Relaxed structures from a DFT study of RuH2(PF3)2 adsorbed on Al-terminated RuAl(100)

They can include metastable forms and reference structures, such as a clean host or a free molecule. Learned potentials proposed many of the starting structures, and made any amorphous part.

A slab (Al48F6H2P2Ru37), relaxed in rev-vdW-DF2 with the first 48 atoms held:
95
Lattice="10.7907 0 0 -4.1503 9.9606 0 0 0 27.5" pbc="T T F"
Al 0 0 6
Al 4.15 0.83 6
Al 8.3 1.66 6
Al 1.66 2.49 6
Al 5.81 3.32 6
Al -0.83 4.15 6
Al 3.32 4.98 6
Al 7.471 5.81 6
Al 0.83 6.64 6
Al 4.98 7.471 6
Al -1.66 8.3 6
Al 2.49 9.131 6
Ru 2.075 0.415 7.496
Ru 6.225 1.245 7.496
Ru -0.415 2.075 7.496
Ru 3.735 2.905 7.496
Ru 7.886 3.735 7.496
Ru 1.245 4.565 7.496
Ru 5.395 5.395 7.496
Ru -1.245 6.225 7.496
Ru 2.905 7.056 7.496
Ru 7.055 7.886 7.496
Ru 0.415 8.716 7.496
Ru 4.565 9.546 7.496
Al 0 0 8.993
Al 4.15 0.83 8.993
Al 8.3 1.66 8.993
Al 1.66 2.49 8.993
Al 5.81 3.32 8.993
Al -0.83 4.15 8.993
Al 3.32 4.98 8.993
Al 7.471 5.81 8.993
Al 0.83 6.64 8.993
Al 4.98 7.471 8.993
Al -1.66 8.3 8.993
Al 2.49 9.131 8.993
Ru 2.075 0.415 10.489
Ru 6.225 1.245 10.489
Ru -0.415 2.075 10.489
Ru 3.735 2.905 10.489
Ru 7.886 3.735 10.489
Ru 1.245 4.565 10.489
Ru 5.395 5.395 10.489
Ru -1.245 6.225 10.489
Ru 2.905 7.056 10.489
Ru 7.055 7.886 10.489
Ru 0.415 8.716 10.489
Ru 4.565 9.546 10.489
Al 10.783 0.004 11.972
Al 4.157 0.826 11.972
Al 8.301 1.643 11.98
Al 1.656 2.495 11.972
Al 5.814 3.318 11.981
Al -0.817 4.157 11.98
Al 3.315 4.982 11.982
Al 7.475 5.808 11.981
Al 0.817 6.634 11.98
Al 4.977 7.473 11.981
Al -1.656 8.296 11.972
Al 2.49 9.148 11.98
Ru 2.075 0.415 13.523
Ru -0.406 2.073 13.533
Ru 3.741 2.906 13.492
Ru 7.889 3.728 13.495
Ru 5.395 5.396 13.488
Ru 2.902 7.062 13.495
Ru 7.05 7.884 13.493
Ru 0.406 8.718 13.533
Ru 6.222 1.268 13.56
Ru 1.264 4.57 13.557
Ru -1.264 6.221 13.557
Ru 4.569 9.523 13.56
Al 4.146 0.853 14.799
Al 8.303 1.67 14.798
Al 1.687 2.499 14.8
Al -0.842 4.148 14.801
Al 0.842 6.643 14.801
Al -1.687 8.292 14.8
Al 2.488 9.121 14.798
Al 6.645 9.938 14.799
Al 5.805 3.363 14.909
Al 3.366 4.992 14.88
Al 7.425 5.798 14.88
Al 4.986 7.428 14.909
Ru 5.396 5.395 16.571
H 5.729 3.713 16.695
H 5.061 7.078 16.695
F 2.881 3.669 17.914
F 8.381 4.763 17.913
P 3.684 5.055 17.902
P 7.107 5.734 17.903
F 2.408 6.023 17.912
F -2.879 7.119 17.917
F 3.917 5.103 19.471
F 6.873 5.684 19.472

A slab (Al48F6H2P2Ru37), relaxed in rev-vdW-DF2 with the first 48 atoms held:
95
Lattice="10.7907 0 0 -4.1503 9.9606 0 0 0 27.5" pbc="T T F"
Al 0 0 6
Al 4.15 0.83 6
Al 8.3 1.66 6
Al 1.66 2.49 6
Al 5.81 3.32 6
Al -0.83 4.15 6
Al 3.32 4.98 6
Al 7.471 5.81 6
Al 0.83 6.64 6
Al 4.98 7.471 6
Al -1.66 8.3 6
Al 2.49 9.131 6
Ru 2.075 0.415 7.496
Ru 6.225 1.245 7.496
Ru -0.415 2.075 7.496
Ru 3.735 2.905 7.496
Ru 7.886 3.735 7.496
Ru 1.245 4.565 7.496
Ru 5.395 5.395 7.496
Ru -1.245 6.225 7.496
Ru 2.905 7.056 7.496
Ru 7.055 7.886 7.496
Ru 0.415 8.716 7.496
Ru 4.565 9.546 7.496
Al 0 0 8.993
Al 4.15 0.83 8.993
Al 8.3 1.66 8.993
Al 1.66 2.49 8.993
Al 5.81 3.32 8.993
Al -0.83 4.15 8.993
Al 3.32 4.98 8.993
Al 7.471 5.81 8.993
Al 0.83 6.64 8.993
Al 4.98 7.471 8.993
Al -1.66 8.3 8.993
Al 2.49 9.131 8.993
Ru 2.075 0.415 10.489
Ru 6.225 1.245 10.489
Ru -0.415 2.075 10.489
Ru 3.735 2.905 10.489
Ru 7.886 3.735 10.489
Ru 1.245 4.565 10.489
Ru 5.395 5.395 10.489
Ru -1.245 6.225 10.489
Ru 2.905 7.056 10.489
Ru 7.055 7.886 10.489
Ru 0.415 8.716 10.489
Ru 4.565 9.546 10.489
Al 4.164 0.836 11.98
Al 8.296 1.662 11.982
Al 1.665 2.488 11.982
Al 5.797 3.314 11.98
Al -0.834 4.153 11.981
Al 3.325 4.975 11.972
Al 7.47 5.828 11.98
Al 0.823 6.644 11.972
Al 4.988 7.466 11.972
Al -1.659 8.283 11.98
Al 2.486 9.136 11.972
Al -4.147 9.958 11.981
Ru 2.079 0.408 13.496
Ru -0.415 2.075 13.488
Ru 7.882 3.742 13.495
Ru 1.24 4.564 13.493
Ru 5.387 5.398 13.533
Ru 2.905 7.056 13.522
Ru 0.424 8.713 13.533
Ru 4.571 9.547 13.493
Ru 6.244 1.25 13.557
Ru 3.716 2.901 13.557
Ru -1.242 6.202 13.56
Ru 7.052 7.909 13.56
Al 4.139 0.828 14.801
Al 5.822 3.323 14.801
Al 3.293 4.972 14.8
Al 7.468 5.8 14.798
Al 0.834 6.618 14.799
Al 4.976 7.493 14.799
Al -1.658 8.31 14.798
Al 2.517 9.139 14.8
Al -0.006 0.042 14.909
Al 8.346 1.672 14.88
Al 1.615 2.478 14.881
Al -0.824 4.108 14.909
Ru -0.415 2.075 16.571
H -0.084 0.392 16.696
H -0.747 3.759 16.695
F 7.858 0.357 17.921
F 2.568 1.439 17.916
P 8.664 1.741 17.904
P 1.295 2.41 17.906
F 7.39 2.713 17.912
F 2.1 3.794 17.923
F 8.9 1.794 19.472
F 1.056 2.358 19.474

A slab (Al48F6H2P2Ru37), relaxed in rev-vdW-DF2 with the first 48 atoms held:
95
Lattice="10.7907 0 0 -4.1503 9.9606 0 0 0 27.5" pbc="T T F"
Al 0 0 6
Al 4.15 0.83 6
Al 8.3 1.66 6
Al 1.66 2.49 6
Al 5.81 3.32 6
Al -0.83 4.15 6
Al 3.32 4.98 6
Al 7.471 5.81 6
Al 0.83 6.64 6
Al 4.98 7.471 6
Al -1.66 8.3 6
Al 2.49 9.131 6
Ru 2.075 0.415 7.496
Ru 6.225 1.245 7.496
Ru -0.415 2.075 7.496
Ru 3.735 2.905 7.496
Ru 7.886 3.735 7.496
Ru 1.245 4.565 7.496
Ru 5.395 5.395 7.496
Ru -1.245 6.225 7.496
Ru 2.905 7.056 7.496
Ru 7.055 7.886 7.496
Ru 0.415 8.716 7.496
Ru 4.565 9.546 7.496
Al 0 0 8.993
Al 4.15 0.83 8.993
Al 8.3 1.66 8.993
Al 1.66 2.49 8.993
Al 5.81 3.32 8.993
Al -0.83 4.15 8.993
Al 3.32 4.98 8.993
Al 7.471 5.81 8.993
Al 0.83 6.64 8.993
Al 4.98 7.471 8.993
Al -1.66 8.3 8.993
Al 2.49 9.131 8.993
Ru 2.075 0.415 10.489
Ru 6.225 1.245 10.489
Ru -0.415 2.075 10.489
Ru 3.735 2.905 10.489
Ru 7.886 3.735 10.489
Ru 1.245 4.565 10.489
Ru 5.395 5.395 10.489
Ru -1.245 6.225 10.489
Ru 2.905 7.056 10.489
Ru 7.055 7.886 10.489
Ru 0.415 8.716 10.489
Ru 4.565 9.546 10.489
Al 0.006 0 11.973
Al 4.151 0.808 11.977
Al 8.298 1.664 11.974
Al 1.662 2.487 11.981
Al 5.831 3.328 11.977
Al -0.837 4.155 11.98
Al 3.324 4.98 11.981
Al 7.457 5.804 11.981
Al 0.823 6.645 11.98
Al 4.983 7.465 11.973
Al -1.66 8.315 11.981
Al 2.486 9.132 11.974
Ru 6.233 1.24 13.534
Ru -0.408 2.085 13.497
Ru 3.748 2.896 13.479
Ru 1.234 4.572 13.483
Ru -1.249 6.228 13.504
Ru 2.898 7.045 13.497
Ru 7.046 7.892 13.529
Ru 4.567 9.544 13.527
Ru 2.073 0.438 13.562
Ru 7.907 3.74 13.558
Ru 5.373 5.389 13.562
Ru 0.419 8.693 13.558
Al -0.002 0.027 14.798
Al 4.152 0.838 14.799
Al 8.328 1.666 14.797
Al 5.803 3.316 14.799
Al 7.48 5.817 14.799
Al 4.954 7.461 14.798
Al -1.663 8.289 14.799
Al 2.495 9.103 14.797
Al 1.679 2.555 14.887
Al -0.797 4.162 14.909
Al 3.268 4.938 14.886
Al 0.831 6.606 14.909
Ru 1.306 4.526 16.591
H -0.41 4.327 16.726
H 0.824 6.184 16.728
F 0.094 1.626 17.643
F 3.526 6.758 17.631
P 1.205 2.754 17.866
P 2.903 5.302 17.863
F 2.447 1.778 18.102
F 4.277 4.527 18.106
F 0.889 2.958 19.407
F 2.59 5.529 19.401

A slab (Al48F6H2P2Ru37), relaxed in rev-vdW-DF2 with the first 48 atoms held:
95
Lattice="10.7907 0 0 -4.1503 9.9606 0 0 0 27.5" pbc="T T F"
Al 0 0 6
Al 4.15 0.83 6
Al 8.3 1.66 6
Al 1.66 2.49 6
Al 5.81 3.32 6
Al -0.83 4.15 6
Al 3.32 4.98 6
Al 7.471 5.81 6
Al 0.83 6.64 6
Al 4.98 7.471 6
Al -1.66 8.3 6
Al 2.49 9.131 6
Ru 2.075 0.415 7.496
Ru 6.225 1.245 7.496
Ru -0.415 2.075 7.496
Ru 3.735 2.905 7.496
Ru 7.886 3.735 7.496
Ru 1.245 4.565 7.496
Ru 5.395 5.395 7.496
Ru -1.245 6.225 7.496
Ru 2.905 7.056 7.496
Ru 7.055 7.886 7.496
Ru 0.415 8.716 7.496
Ru 4.565 9.546 7.496
Al 0 0 8.993
Al 4.15 0.83 8.993
Al 8.3 1.66 8.993
Al 1.66 2.49 8.993
Al 5.81 3.32 8.993
Al -0.83 4.15 8.993
Al 3.32 4.98 8.993
Al 7.471 5.81 8.993
Al 0.83 6.64 8.993
Al 4.98 7.471 8.993
Al -1.66 8.3 8.993
Al 2.49 9.131 8.993
Ru 2.075 0.415 10.489
Ru 6.225 1.245 10.489
Ru -0.415 2.075 10.489
Ru 3.735 2.905 10.489
Ru 7.886 3.735 10.489
Ru 1.245 4.565 10.489
Ru 5.395 5.395 10.489
Ru -1.245 6.225 10.489
Ru 2.905 7.056 10.489
Ru 7.055 7.886 10.489
Ru 0.415 8.716 10.489
Ru 4.565 9.546 10.489
Al 10.786 -0.001 11.968
Al 4.155 0.821 11.968
Al 8.297 1.665 11.97
Al 1.656 2.504 11.986
Al 5.829 3.328 11.974
Al -0.821 4.168 11.997
Al 3.31 4.98 11.984
Al 7.465 5.803 11.983
Al 0.83 6.631 11.989
Al 4.986 7.465 11.975
Al -1.663 8.294 11.983
Al 2.483 9.126 11.973
Ru 2.076 0.397 13.51
Ru 6.23 1.239 13.525
Ru -0.416 2.084 13.496
Ru 3.744 2.904 13.481
Ru -1.243 6.255 13.529
Ru 2.905 7.049 13.506
Ru 7.063 7.893 13.526
Ru 0.39 8.703 13.53
Ru 4.56 9.547 13.52
Ru 7.912 3.737 13.557
Ru 1.247 4.576 13.557
Ru 5.374 5.385 13.553
Al 0.002 0.016 14.785
Al 4.141 0.838 14.777
Al 8.316 1.66 14.802
Al 5.808 3.312 14.794
Al 7.48 5.82 14.789
Al 4.976 7.47 14.791
Al 2.472 9.101 14.79
Al 1.679 2.439 14.851
Al -0.808 4.184 14.923
Al 3.299 4.97 14.914
Al 0.825 6.69 14.923
Al -1.673 8.301 15.01
Ru 1.273 4.458 16.53
H -0.416 4.14 16.686
H 2.969 4.702 16.665
F -1.728 8.368 16.71
P 1.017 6.426 17.431
F 2.248 7.107 18.204
P 1.508 3.145 18.26
F 0.516 1.922 18.439
F 2.866 2.35 18.449
F -0.082 6.691 18.546
F 1.403 3.702 19.736
